Relaxed structures from a DFT study of Mo substituting for Si at the coincidence interface of tetragonal MoSi2(110) with N-terminated wurtzite AlN(000-1)

They can include metastable forms and reference structures, such as a clean host or a free molecule. Learned potentials proposed many of the starting structures, and made any amorphous part.

A periodic cell (Al36Mo28N36Si53), relaxed in r2SCAN with the first 30 atoms held:
153
Lattice="9.0347 0 0 4.4959 7.8367 0 1.1527 0.6486 26.192" pbc="T T T"
N 10.333 1.207 21.511
N 4.281 1.218 21.628
N 7.326 1.229 21.636
N 5.795 3.817 21.647
N 8.833 3.816 21.558
N 11.825 3.796 21.621
N 13.349 6.432 21.631
N 7.306 6.453 21.562
N 10.301 6.428 21.676
Al 10.304 2.911 22.219
Al 7.253 8.177 22.232
Al 4.296 2.95 22.343
Al 7.338 2.995 22.297
Al 8.756 5.531 22.294
Al 5.85 5.563 22.297
Al 11.84 5.551 22.33
Al 10.307 8.196 22.339
Al 13.354 8.193 22.272
Si 12.154 7.495 24.739
Mo 9.971 0.997 24.803
Si 7.702 2.291 24.816
Si 9.954 3.616 24.793
Mo 7.682 4.904 24.838
Si 5.426 6.222 24.814
Si 9.951 6.218 24.806
Si 7.698 7.517 24.796
Si 3.211 2.314 24.908
Si 5.39 3.575 24.898
Mo 12.213 4.898 24.947
Mo 5.437 1.001 24.951
Si 7.656 4.874 0.839
Si 12.197 7.505 0.817
Si 0.888 0.953 0.874
Si 5.415 0.955 0.88
Mo 3.154 2.268 0.948
Mo 7.676 2.27 0.879
Si 5.425 3.581 0.875
Si 9.935 3.581 0.872
Si 3.145 4.88 0.875
Mo 5.408 6.188 0.879
Mo 9.928 6.191 0.906
Si 7.67 7.494 0.877
Mo 8.813 0.278 3.137
Si 2.043 1.585 3.143
Si 6.562 1.587 3.126
Si 4.285 2.885 3.148
Si 8.791 2.883 3.126
Mo 6.548 4.198 3.139
Mo 11.064 4.199 3.15
Si 4.301 5.516 3.127
Si 8.812 5.512 3.122
Si 6.531 6.803 3.136
Si 11.048 6.805 3.121
Mo 4.298 0.279 3.162
Si 0.904 0.888 5.389
Si 5.413 0.888 5.413
Mo 3.167 2.212 5.405
Mo 7.679 2.197 5.384
Si 5.432 3.516 5.382
Si 9.949 3.516 5.357
Si 3.161 4.819 5.361
Si 7.658 4.816 5.383
Mo 5.417 6.134 5.393
Mo 9.936 6.117 5.396
Si 7.685 7.439 5.421
Si 12.197 7.438 5.391
Si 8.78 2.813 7.571
Mo 6.541 4.126 7.611
Mo 11.099 4.139 7.608
Si 4.311 5.447 7.612
Si 8.8 5.471 7.62
Mo 4.293 0.21 7.666
Mo 8.814 0.22 7.656
Si 2.073 1.509 7.656
Si 6.55 1.515 7.686
Si 4.312 2.799 7.684
Si 6.566 6.771 7.733
Si 11.049 6.752 7.655
Si 9.904 3.495 9.597
Si 3.229 4.653 9.814
Si 7.646 4.744 9.786
Si 0.992 0.877 9.879
Mo 7.732 2.233 9.864
Mo 5.435 6.04 9.861
Mo 9.965 6.015 9.87
Si 12.147 7.459 9.874
Mo 3.217 2.126 9.951
Si 5.468 3.432 9.998
Si 5.371 0.845 10.208
Mo 7.669 7.162 10.57
Mo 10.229 3.08 11.949
Mo 11.914 5.839 11.927
Mo 8.831 0.423 12.037
Si 3.706 3.44 12.2
Si 6.317 0.312 12.312
Si 2.381 0.823 12.321
Si 7.834 2.718 12.327
Si 9.19 5.489 12.289
Si 5.469 6.083 12.311
N 4.271 3.095 13.921
N 5.822 0.473 14.037
N 7.303 3.072 14.001
N 5.836 5.704 13.999
N 8.843 5.717 14.044
N 2.795 0.534 14.053
N 11.843 5.704 14.128
N 8.852 0.467 14.216
N 10.307 3.11 14.166
Al 4.321 1.37 14.632
Al 5.788 3.944 14.591
Al 7.334 6.604 14.634
Al 7.342 1.324 14.725
Al 2.772 3.977 14.701
Al 8.815 3.964 14.703
Al 4.29 6.567 14.73
Al 10.359 6.563 14.718
Al 1.279 1.383 14.752
N 4.324 1.317 16.52
N 5.802 3.916 16.487
N 7.311 6.536 16.516
N 1.303 1.313 16.617
N 7.306 1.313 16.591
N 2.809 3.924 16.583
N 8.794 3.931 16.575
N 4.306 6.517 16.602
N 10.32 6.541 16.589
Al 2.82 0.437 17.183
Al 5.808 0.437 17.236
Al 8.824 0.427 17.212
Al 4.309 3.046 17.2
Al 7.294 3.051 17.211
Al 10.325 3.061 17.199
Al 5.812 5.646 17.193
Al 8.811 5.669 17.21
Al 11.829 5.656 17.239
N 4.308 3.002 19.081
N 7.299 3.007 19.087
N 10.327 3.016 19.066
N 5.805 5.603 19.075
N 8.817 5.624 19.08
N 11.819 5.618 19.122
N 7.316 8.226 19.051
N 10.306 8.227 19.117
N 13.307 8.221 19.085
Al 4.302 1.263 19.746
Al 10.333 1.259 19.653
Al 8.819 3.874 19.699
Al 11.831 3.865 19.738
Al 7.308 6.488 19.702
Al 13.337 6.481 19.746
Al 7.32 1.263 19.753
Al 5.801 3.869 19.754
Al 10.311 6.482 19.782

A periodic cell (Al36Mo28N36Si53), relaxed in r2SCAN with the first 30 atoms held:
153
Lattice="9.0347 0 0 4.4959 7.8367 0 1.1527 0.6486 26.192" pbc="T T T"
N 10.333 1.207 21.511
N 4.281 1.218 21.628
N 7.326 1.229 21.636
N 5.795 3.817 21.647
N 8.833 3.816 21.558
N 11.825 3.796 21.621
N 13.349 6.432 21.631
N 7.306 6.453 21.562
N 10.301 6.428 21.676
Al 10.304 2.911 22.219
Al 7.253 8.177 22.232
Al 4.296 2.95 22.343
Al 7.338 2.995 22.297
Al 8.756 5.531 22.294
Al 5.85 5.563 22.297
Al 11.84 5.551 22.33
Al 10.307 8.196 22.339
Al 13.354 8.193 22.272
Si 12.154 7.495 24.739
Mo 9.971 0.997 24.803
Si 7.702 2.291 24.816
Si 9.954 3.616 24.793
Mo 7.682 4.904 24.838
Si 5.426 6.222 24.814
Si 9.951 6.218 24.806
Si 7.698 7.517 24.796
Si 3.211 2.314 24.908
Si 5.39 3.575 24.898
Mo 12.213 4.898 24.947
Mo 5.437 1.001 24.951
Si 7.653 4.911 0.841
Si 12.194 7.542 0.82
Si 0.884 0.991 0.876
Si 5.412 0.994 0.88
Mo 7.673 2.308 0.887
Si 5.423 3.62 0.879
Si 9.932 3.62 0.875
Si 3.14 4.917 0.874
Mo 5.407 6.226 0.885
Mo 9.927 6.229 0.913
Si 7.668 7.532 0.881
Mo 3.153 2.304 0.954
Mo 8.807 0.353 3.148
Si 6.559 1.664 3.136
Si 8.785 2.958 3.132
Si 4.295 5.591 3.127
Si 8.807 5.586 3.129
Si 6.525 6.877 3.138
Si 11.04 6.879 3.125
Mo 4.294 0.353 3.175
Si 2.037 1.663 3.15
Si 4.28 2.961 3.151
Mo 6.544 4.274 3.153
Mo 11.059 4.273 3.158
Si 0.893 1.005 5.395
Si 5.401 1.003 5.42
Mo 3.159 2.322 5.418
Mo 7.675 2.315 5.412
Si 5.43 3.633 5.4
Si 9.937 3.629 5.367
Si 3.152 4.928 5.361
Si 7.656 4.926 5.404
Mo 5.414 6.248 5.404
Mo 9.927 6.23 5.42
Si 7.677 7.553 5.418
Si 12.188 7.553 5.392
Si 8.796 2.966 7.623
Mo 11.08 4.281 7.598
Si 4.295 5.598 7.613
Si 11.03 6.923 7.645
Mo 4.293 0.363 7.702
Mo 8.804 0.363 7.67
Si 2.041 1.668 7.664
Si 6.551 1.676 7.691
Si 4.3 2.949 7.676
Mo 6.533 4.288 7.654
Si 8.798 5.604 7.683
Si 6.528 6.902 7.692
Si 3.236 4.789 9.71
Si 0.931 1.052 9.883
Mo 3.192 2.295 9.94
Mo 7.7 2.367 9.894
Mo 9.779 3.924 9.922
Mo 5.341 6.204 9.872
Si 12.14 7.559 9.887
Si 5.441 3.596 9.968
Si 7.491 5.008 9.961
Mo 9.874 6.373 9.96
Si 5.397 1.1 10.143
Si 7.653 7.526 10.131
Mo 11.773 5.685 11.938
Mo 10.279 2.749 12.024
Mo 8.825 0.309 12.056
Si 2.338 0.453 12.226
Si 3.742 3.347 12.243
Si 10.778 8.005 12.242
Si 9.421 5.121 12.302
Si 5.212 5.821 12.299
Si 7.804 2.553 12.356
N 4.26 2.948 13.943
N 7.281 2.907 14.021
N 5.78 5.527 13.966
N 8.807 5.502 13.96
N 7.306 8.14 13.969
N 10.281 8.145 13.985
N 10.318 2.913 14.21
N 11.804 5.543 14.152
N 13.316 8.138 14.22
Al 4.292 1.205 14.597
Al 5.774 3.789 14.612
Al 7.305 6.392 14.589
Al 1.287 1.178 14.725
Al 7.305 1.155 14.717
Al 2.758 3.819 14.728
Al 8.811 3.772 14.708
Al 4.255 6.408 14.738
Al 10.306 6.406 14.684
N 4.302 1.2 16.492
N 5.79 3.801 16.498
N 7.295 6.405 16.481
N 1.297 1.177 16.598
N 7.285 1.193 16.582
N 2.797 3.81 16.598
N 8.783 3.809 16.573
N 4.287 6.398 16.606
N 10.29 6.425 16.563
Al 4.295 2.93 17.201
Al 7.281 2.934 17.212
Al 10.316 2.933 17.189
Al 5.797 5.534 17.195
Al 11.804 5.548 17.236
Al 8.792 5.551 17.202
Al 7.306 8.148 17.17
Al 13.305 8.15 17.207
Al 10.281 8.16 17.225
N 7.31 8.158 19.04
N 4.301 2.936 19.08
N 7.291 2.941 19.085
N 10.319 2.946 19.057
N 5.797 5.54 19.076
N 8.807 5.559 19.072
N 11.806 5.556 19.119
N 10.296 8.162 19.107
N 13.299 8.158 19.08
Al 1.292 1.196 19.652
Al 4.294 1.202 19.746
Al 2.787 3.805 19.734
Al 8.813 3.812 19.697
Al 4.292 6.423 19.746
Al 7.301 6.428 19.704
Al 7.311 1.203 19.753
Al 5.794 3.809 19.755
Al 10.301 6.423 19.782

A slab (Al36Mo28N36Si53, net moment 6.1 μB), relaxed in r2SCAN with the first 30 atoms held:
153
Lattice="9.0347 0 0 4.4959 7.8367 0 0 0 37.78" pbc="T T F"
N 1.298 1.207 13.974
N 8.833 3.816 14.021
N 7.306 6.453 14.024
N 4.281 1.218 14.091
N 7.326 1.229 14.098
N 2.79 3.796 14.084
N 5.795 3.817 14.109
N 4.314 6.432 14.093
N 10.301 6.428 14.138
Al 2.757 0.34 14.695
Al 8.858 0.356 14.735
Al 10.304 2.911 14.682
Al 5.811 0.359 14.801
Al 4.296 2.95 14.805
Al 7.338 2.995 14.759
Al 8.756 5.531 14.757
Al 5.85 5.563 14.759
Al 11.84 5.551 14.793
Si 12.154 7.495 17.202
Mo 0.936 0.997 17.265
Si 7.702 2.291 17.278
Si 9.954 3.616 17.256
Mo 7.682 4.904 17.3
Si 5.426 6.222 17.276
Si 9.951 6.218 17.268
Si 7.698 7.517 17.259
Mo 5.437 1.001 17.413
Si 3.211 2.314 17.371
Si 5.39 3.575 17.36
Mo 3.178 4.898 17.41
N 5.815 0.337 6.5
N 10.325 2.952 6.506
N 5.798 5.563 6.503
N 4.301 2.95 6.748
N 7.311 2.95 6.75
N 11.822 5.565 6.749
N 2.804 0.339 6.754
N 8.824 0.337 6.755
N 8.813 5.564 6.752
Al 4.383 1.169 7.102
Al 7.246 1.169 7.107
Al 1.295 1.292 7.095
Al 2.726 3.784 7.1
Al 8.888 3.782 7.097
Al 5.806 3.905 7.101
Al 4.364 6.392 7.106
Al 7.234 6.392 7.099
Al 10.318 6.519 7.108
N 1.294 1.206 9.038
N 4.314 1.214 9.042
N 7.317 1.212 9.047
N 2.803 3.83 9.041
N 5.807 3.82 9.041
N 8.812 3.826 9.039
N 4.29 6.432 9.046
N 7.308 6.433 9.04
N 10.322 6.437 9.048
Al 2.809 0.339 9.621
Al 8.819 0.335 9.634
Al 4.304 2.952 9.643
Al 7.31 2.951 9.641
Al 10.327 2.956 9.615
Al 5.799 5.561 9.638
Al 8.817 5.566 9.637
Al 5.815 0.338 9.658
Al 11.822 5.565 9.658
N 2.812 0.34 11.526
N 8.813 0.332 11.546
N 10.33 2.957 11.522
N 8.819 5.568 11.546
N 5.814 0.336 11.581
N 4.303 2.951 11.559
N 7.306 2.951 11.557
N 5.797 5.557 11.554
N 11.819 5.565 11.582
Al 1.296 1.209 12.087
Al 8.822 3.825 12.13
Al 7.309 6.438 12.132
Al 4.303 1.213 12.172
Al 7.32 1.215 12.183
Al 2.796 3.818 12.166
Al 5.803 3.821 12.177
Al 4.298 6.434 12.18
Al 10.311 6.432 12.21
Si 4.324 0.34 19.538
Si 8.851 0.348 19.479
Si 2.036 1.633 19.532
Si 6.563 1.637 19.538
Mo 8.827 2.949 19.544
Si 6.576 4.263 19.535
Si 11.087 4.261 19.536
Si 4.293 5.558 19.536
Si 8.803 5.553 19.501
Mo 6.557 6.869 19.544
Mo 4.305 2.947 19.614
Mo 11.078 6.87 19.569
Mo 0.924 0.987 21.81
Mo 5.444 0.989 21.831
Si 3.189 2.299 21.813
Si 7.71 2.301 21.799
Si 5.434 3.599 21.812
Si 9.94 3.598 21.798
Mo 3.176 4.909 21.826
Mo 7.694 4.911 21.817
Si 5.443 6.223 21.802
Si 9.958 6.22 21.799
Si 7.673 7.51 21.801
Si 12.189 7.512 21.789
Si 8.839 0.336 24.047
Si 4.325 0.337 24.067
Si 2.041 1.631 24.054
Si 6.557 1.629 24.085
Mo 8.828 2.945 24.073
Mo 4.312 2.955 24.076
Si 6.582 4.264 24.067
Si 11.093 4.264 24.06
Si 4.295 5.558 24.067
Si 8.806 5.555 24.081
Mo 6.558 6.871 24.089
Mo 11.075 6.857 24.079
Mo 0.907 0.995 26.319
Mo 5.451 0.981 26.314
Si 3.234 2.313 26.27
Si 7.698 2.3 26.315
Si 9.952 3.596 26.317
Mo 3.187 4.908 26.341
Mo 7.696 4.899 26.349
Si 5.443 6.205 26.345
Si 12.188 7.519 26.341
Si 5.442 3.597 26.361
Si 9.962 6.226 26.362
Si 7.697 7.501 26.403
Si 2.307 1.45 28.278
Si 8.819 0.419 28.54
Si 6.489 1.62 28.556
Mo 4.289 2.927 28.572
Mo 8.814 2.973 28.579
Si 11.07 4.234 28.563
Si 4.308 5.487 28.613
Si 8.81 5.637 28.57
Mo 6.542 6.827 28.596
Mo 11.122 6.843 28.605
Si 6.617 4.194 28.697
Mo 4.509 0.271 29.712
Mo 2.052 1.629 30.602
Si 8.58 1.674 30.735
Mo 4.44 7.079 30.661
Si 9.802 3.808 30.75
Mo 3.076 4.655 30.766
Si 5.765 4.853 30.861
Si 4.359 2.52 31.08
Si 10.887 6.938 31.054
Si 6.958 7.058 31.11

A slab (Al36Mo27N36Si54, net moment 6.1 μB), relaxed in r2SCAN with the first 30 atoms held:
153
Lattice="9.0347 0 0 4.4959 7.8367 0 0 0 37.78" pbc="T T F"
N 1.298 1.207 13.974
N 8.833 3.816 14.021
N 7.306 6.453 14.024
N 4.281 1.218 14.091
N 7.326 1.229 14.098
N 2.79 3.796 14.084
N 5.795 3.817 14.109
N 4.314 6.432 14.093
N 10.301 6.428 14.138
Al 2.757 0.34 14.695
Al 8.858 0.356 14.735
Al 10.304 2.911 14.682
Al 5.811 0.359 14.801
Al 4.296 2.95 14.805
Al 7.338 2.995 14.759
Al 8.756 5.531 14.757
Al 5.85 5.563 14.759
Al 11.84 5.551 14.793
Si 12.154 7.495 17.202
Mo 0.936 0.997 17.265
Si 7.702 2.291 17.278
Si 9.954 3.616 17.256
Mo 7.682 4.904 17.3
Si 5.426 6.222 17.276
Si 9.951 6.218 17.268
Si 7.698 7.517 17.259
Mo 5.437 1.001 17.413
Si 3.211 2.314 17.371
Si 5.39 3.575 17.36
Mo 3.178 4.898 17.41
N 5.815 0.337 6.499
N 10.325 2.952 6.505
N 5.798 5.563 6.502
N 4.301 2.95 6.748
N 11.822 5.565 6.749
N 2.804 0.339 6.754
N 8.823 0.337 6.755
N 7.311 2.95 6.75
N 8.813 5.565 6.752
Al 4.383 1.169 7.102
Al 7.246 1.169 7.107
Al 1.295 1.293 7.095
Al 2.726 3.784 7.099
Al 8.888 3.782 7.097
Al 5.806 3.906 7.101
Al 4.364 6.392 7.106
Al 7.233 6.392 7.099
Al 10.318 6.52 7.108
N 1.294 1.206 9.038
N 4.314 1.214 9.042
N 7.317 1.212 9.047
N 2.803 3.83 9.041
N 5.807 3.82 9.04
N 8.812 3.826 9.038
N 4.29 6.432 9.046
N 7.308 6.433 9.039
N 10.322 6.437 9.048
Al 2.809 0.339 9.621
Al 8.819 0.335 9.634
Al 4.303 2.952 9.643
Al 7.31 2.951 9.641
Al 10.327 2.956 9.615
Al 5.799 5.561 9.637
Al 8.817 5.567 9.637
Al 5.815 0.338 9.658
Al 11.822 5.565 9.658
N 2.812 0.34 11.526
N 8.813 0.332 11.546
N 10.33 2.957 11.522
N 8.819 5.568 11.546
N 5.814 0.336 11.581
N 4.303 2.951 11.559
N 7.306 2.951 11.557
N 5.797 5.557 11.554
N 11.819 5.565 11.582
Al 1.296 1.209 12.087
Al 8.822 3.825 12.129
Al 7.309 6.438 12.132
Al 4.303 1.213 12.171
Al 7.32 1.215 12.182
Al 2.796 3.818 12.166
Al 5.803 3.821 12.177
Al 4.298 6.434 12.18
Al 10.311 6.432 12.21
Si 4.323 0.34 19.538
Si 8.851 0.348 19.477
Si 2.035 1.633 19.531
Si 6.562 1.638 19.538
Mo 8.827 2.95 19.545
Si 6.576 4.263 19.535
Si 11.088 4.262 19.536
Si 4.292 5.558 19.536
Si 8.803 5.553 19.501
Mo 6.556 6.869 19.544
Mo 4.305 2.948 19.614
Mo 11.077 6.87 19.568
Mo 0.922 0.989 21.811
Mo 5.444 0.99 21.829
Si 3.189 2.302 21.812
Si 7.71 2.303 21.796
Si 5.431 3.601 21.814
Si 9.938 3.598 21.798
Mo 3.175 4.91 21.827
Mo 7.694 4.911 21.819
Si 5.441 6.223 21.8
Si 9.959 6.222 21.798
Si 7.672 7.511 21.8
Si 12.187 7.512 21.79
Si 8.836 0.337 24.046
Si 4.328 0.34 24.066
Si 2.038 1.633 24.05
Si 6.557 1.634 24.071
Mo 8.825 2.946 24.079
Mo 4.311 2.958 24.079
Si 6.581 4.267 24.073
Si 11.093 4.266 24.06
Si 4.294 5.559 24.074
Si 8.805 5.555 24.079
Mo 6.555 6.871 24.085
Mo 11.073 6.86 24.082
Mo 0.903 0.996 26.32
Mo 5.45 0.987 26.321
Si 3.22 2.307 26.273
Si 7.697 2.305 26.332
Si 9.947 3.606 26.315
Si 12.186 7.514 26.344
Si 5.444 3.598 26.364
Mo 3.185 4.916 26.353
Mo 7.697 4.903 26.357
Si 5.449 6.212 26.356
Si 9.957 6.217 26.364
Si 7.684 7.51 26.359
Si 2.117 1.629 28.323
Si 8.779 0.4 28.562
Si 6.515 1.634 28.604
Mo 4.285 2.908 28.552
Mo 8.86 2.96 28.606
Si 11.077 4.276 28.584
Si 4.333 5.49 28.616
Si 8.792 5.587 28.624
Mo 6.587 6.863 28.583
Mo 11.076 6.886 28.61
Si 4.371 0.304 28.663
Si 6.622 4.2 28.721
Mo 2.231 1.532 30.652
Mo 4.477 7.045 30.675
Si 8.734 1.631 30.771
Si 9.918 3.727 30.786
Mo 3.131 4.671 30.765
Si 5.819 4.823 30.885
Si 4.474 2.61 31.062
Si 6.993 6.949 31.118
Si 11.007 6.872 31.075

A slab (Al36Mo28N36Si53, net moment 6.1 μB), relaxed in r2SCAN with the first 30 atoms held:
153
Lattice="9.0347 0 0 4.4959 7.8367 0 0 0 37.78" pbc="T T F"
N 1.298 1.207 13.974
N 8.833 3.816 14.021
N 7.306 6.453 14.024
N 4.281 1.218 14.091
N 7.326 1.229 14.098
N 2.79 3.796 14.084
N 5.795 3.817 14.109
N 4.314 6.432 14.093
N 10.301 6.428 14.138
Al 2.757 0.34 14.695
Al 8.858 0.356 14.735
Al 10.304 2.911 14.682
Al 5.811 0.359 14.801
Al 4.296 2.95 14.805
Al 7.338 2.995 14.759
Al 8.756 5.531 14.757
Al 5.85 5.563 14.759
Al 11.84 5.551 14.793
Si 12.154 7.495 17.202
Mo 0.936 0.997 17.265
Si 7.702 2.291 17.278
Si 9.954 3.616 17.256
Mo 7.682 4.904 17.3
Si 5.426 6.222 17.276
Si 9.951 6.218 17.268
Si 7.698 7.517 17.259
Mo 5.437 1.001 17.413
Si 3.211 2.314 17.371
Si 5.39 3.575 17.36
Mo 3.178 4.898 17.41
N 5.815 0.337 6.499
N 10.325 2.952 6.505
N 5.798 5.564 6.503
N 4.302 2.95 6.748
N 11.822 5.565 6.749
N 2.804 0.339 6.754
N 8.824 0.337 6.755
N 7.311 2.95 6.75
N 8.813 5.565 6.752
Al 4.383 1.169 7.102
Al 7.246 1.169 7.107
Al 1.295 1.293 7.096
Al 2.726 3.784 7.1
Al 8.888 3.782 7.097
Al 5.806 3.906 7.101
Al 4.364 6.392 7.106
Al 7.234 6.392 7.099
Al 10.318 6.52 7.108
N 1.294 1.206 9.039
N 4.314 1.214 9.042
N 7.317 1.212 9.047
N 2.803 3.83 9.041
N 5.807 3.821 9.04
N 8.812 3.826 9.039
N 4.29 6.432 9.046
N 7.308 6.433 9.039
N 10.322 6.437 9.048
Al 2.809 0.339 9.621
Al 8.819 0.335 9.634
Al 4.304 2.952 9.643
Al 7.31 2.951 9.641
Al 10.328 2.956 9.615
Al 5.799 5.561 9.638
Al 8.817 5.567 9.637
Al 5.815 0.338 9.658
Al 11.822 5.565 9.658
N 2.812 0.34 11.526
N 8.813 0.332 11.546
N 10.33 2.957 11.522
N 8.819 5.568 11.546
N 5.814 0.336 11.582
N 4.303 2.951 11.559
N 7.306 2.951 11.557
N 5.797 5.557 11.554
N 11.819 5.565 11.582
Al 1.296 1.209 12.087
Al 8.822 3.825 12.13
Al 7.309 6.438 12.132
Al 4.303 1.213 12.172
Al 7.321 1.215 12.183
Al 2.796 3.818 12.166
Al 5.803 3.821 12.177
Al 4.298 6.434 12.18
Al 10.311 6.432 12.21
Si 4.323 0.34 19.538
Si 8.851 0.348 19.478
Si 2.034 1.633 19.532
Si 6.562 1.638 19.539
Mo 8.826 2.95 19.545
Si 6.575 4.263 19.535
Si 11.087 4.262 19.537
Si 4.291 5.557 19.537
Si 8.803 5.553 19.501
Mo 6.556 6.869 19.544
Mo 4.304 2.947 19.614
Mo 11.077 6.871 19.568
Mo 0.922 0.989 21.81
Mo 5.444 0.989 21.831
Si 3.185 2.3 21.809
Si 7.712 2.303 21.797
Si 5.431 3.6 21.816
Si 9.941 3.599 21.802
Mo 3.173 4.911 21.829
Mo 7.696 4.911 21.818
Si 5.44 6.223 21.798
Si 9.959 6.223 21.797
Si 7.673 7.513 21.802
Si 12.187 7.513 21.795
Si 4.326 0.34 24.077
Si 8.839 0.339 24.055
Si 2.039 1.635 24.054
Si 6.561 1.636 24.062
Mo 8.832 2.947 24.081
Mo 4.307 2.952 24.07
Si 6.588 4.269 24.073
Si 11.086 4.262 24.073
Si 4.286 5.557 24.067
Si 8.818 5.561 24.07
Mo 6.551 6.871 24.078
Mo 11.072 6.864 24.091
Mo 0.92 0.985 26.321
Mo 5.44 0.996 26.332
Si 3.181 2.297 26.296
Si 7.714 2.298 26.327
Si 5.444 3.603 26.273
Mo 7.693 4.916 26.311
Si 5.439 6.208 26.335
Si 12.184 7.512 26.337
Si 9.932 3.614 26.369
Mo 3.18 4.893 26.359
Si 9.947 6.211 26.428
Si 7.671 7.499 26.359
Si 8.869 0.375 28.546
Si 2.082 1.661 28.497
Mo 4.316 2.92 28.518
Si 6.673 4.224 28.502
Si 4.35 0.158 28.563
Si 6.523 1.71 28.571
Mo 8.849 2.925 28.586
Si 10.939 4.385 28.644
Si 4.327 5.429 28.551
Mo 6.489 6.875 28.599
Mo 11.124 6.922 28.593
Mo 8.603 5.575 29.688
Si 7.605 1.179 30.59
Si 3.626 1.321 30.576
Mo 4.185 6.696 30.603
Mo 1.116 1.246 30.702
Mo 3.4 3.762 30.706
Si 5.838 4.799 30.717
Si 9.786 3.676 30.915
Si 10.882 5.827 30.893
Si 6.837 6.935 31.161

A slab (Al36Mo28N36Si53, net moment 4.9 μB), relaxed in r2SCAN with the first 30 atoms held:
153
Lattice="9.0347 0 0 4.4959 7.8367 0 0 0 37.78" pbc="T T F"
N 1.298 1.207 13.974
N 8.833 3.816 14.021
N 7.306 6.453 14.024
N 4.281 1.218 14.091
N 7.326 1.229 14.098
N 2.79 3.796 14.084
N 5.795 3.817 14.109
N 4.314 6.432 14.093
N 10.301 6.428 14.138
Al 2.757 0.34 14.695
Al 8.858 0.356 14.735
Al 10.304 2.911 14.682
Al 5.811 0.359 14.801
Al 4.296 2.95 14.805
Al 7.338 2.995 14.759
Al 8.756 5.531 14.757
Al 5.85 5.563 14.759
Al 11.84 5.551 14.793
Si 12.154 7.495 17.202
Mo 0.936 0.997 17.265
Si 7.702 2.291 17.278
Si 9.954 3.616 17.256
Mo 7.682 4.904 17.3
Si 5.426 6.222 17.276
Si 9.951 6.218 17.268
Si 7.698 7.517 17.259
Mo 5.437 1.001 17.413
Si 3.211 2.314 17.371
Si 5.39 3.575 17.36
Mo 3.178 4.898 17.41
N 5.815 0.337 6.5
N 10.325 2.952 6.505
N 5.798 5.563 6.503
N 4.301 2.95 6.748
N 7.311 2.95 6.75
N 11.822 5.565 6.749
N 2.804 0.339 6.754
N 8.824 0.337 6.755
N 8.813 5.565 6.752
Al 4.383 1.169 7.102
Al 7.246 1.169 7.107
Al 1.295 1.293 7.095
Al 2.726 3.784 7.099
Al 8.888 3.782 7.097
Al 5.806 3.906 7.101
Al 4.364 6.392 7.106
Al 7.234 6.392 7.099
Al 10.318 6.519 7.108
N 1.294 1.206 9.038
N 4.314 1.214 9.042
N 7.317 1.212 9.047
N 2.803 3.83 9.04
N 5.807 3.82 9.04
N 8.812 3.826 9.038
N 4.29 6.432 9.046
N 7.308 6.433 9.039
N 10.322 6.437 9.048
Al 2.809 0.339 9.621
Al 8.82 0.335 9.634
Al 4.304 2.952 9.643
Al 7.31 2.951 9.641
Al 10.327 2.956 9.615
Al 5.799 5.561 9.637
Al 8.817 5.567 9.637
Al 5.815 0.338 9.658
Al 11.822 5.565 9.658
N 2.812 0.34 11.526
N 8.813 0.332 11.546
N 10.33 2.957 11.522
N 8.819 5.568 11.546
N 5.814 0.336 11.581
N 4.303 2.951 11.559
N 7.306 2.951 11.557
N 5.797 5.557 11.553
N 11.819 5.565 11.582
Al 1.296 1.209 12.087
Al 8.822 3.825 12.129
Al 7.309 6.438 12.132
Al 4.303 1.213 12.171
Al 7.32 1.215 12.183
Al 2.796 3.818 12.166
Al 5.803 3.821 12.177
Al 4.298 6.434 12.18
Al 10.311 6.432 12.21
Si 4.323 0.34 19.538
Si 8.851 0.348 19.478
Si 2.034 1.633 19.532
Si 6.562 1.638 19.538
Mo 8.826 2.95 19.545
Si 6.576 4.264 19.535
Si 11.087 4.262 19.537
Si 4.292 5.558 19.536
Si 8.803 5.553 19.501
Mo 6.556 6.869 19.544
Mo 4.305 2.948 19.615
Mo 11.077 6.87 19.569
Mo 0.922 0.988 21.814
Mo 5.442 0.991 21.83
Si 3.187 2.3 21.811
Si 7.71 2.302 21.795
Si 5.431 3.6 21.815
Si 9.939 3.598 21.799
Mo 3.174 4.91 21.829
Mo 7.695 4.912 21.819
Si 5.442 6.224 21.798
Si 9.959 6.223 21.799
Si 7.673 7.512 21.8
Si 12.188 7.514 21.795
Si 4.327 0.341 24.074
Si 8.836 0.337 24.061
Si 2.038 1.634 24.053
Si 6.557 1.633 24.072
Mo 8.82 2.95 24.076
Mo 4.312 2.952 24.078
Si 6.581 4.267 24.066
Si 11.092 4.267 24.062
Si 4.294 5.562 24.068
Si 8.81 5.557 24.08
Mo 6.559 6.866 24.082
Mo 11.072 6.868 24.085
Mo 0.911 0.996 26.314
Si 3.187 2.308 26.291
Si 7.698 2.294 26.329
Si 5.441 3.611 26.316
Si 9.939 3.598 26.304
Mo 3.178 4.921 26.33
Mo 5.442 0.978 26.353
Mo 7.7 4.916 26.366
Si 5.445 6.221 26.352
Si 9.961 6.226 26.381
Si 7.672 7.514 26.355
Si 12.183 7.516 26.372
Si 2.103 1.61 28.482
Mo 8.847 2.904 28.541
Mo 4.289 2.963 28.492
Si 11.036 4.26 28.515
Si 4.311 0.382 28.636
Si 8.849 0.368 28.593
Si 6.517 1.696 28.619
Si 4.351 5.477 28.609
Si 8.822 5.512 28.639
Mo 6.547 6.894 28.565
Si 6.571 4.172 28.69
Mo 11.103 6.842 28.67
Mo 0.968 1.62 30.635
Mo 3.169 4.31 30.613
Si 7.363 0.975 30.724
Si 3.541 1.647 30.688
Si 9.645 4.25 30.739
Si 6.522 5.426 30.701
Mo 4.431 6.869 30.684
Mo 8.578 6.884 30.695
Si 10.981 6.468 31.262
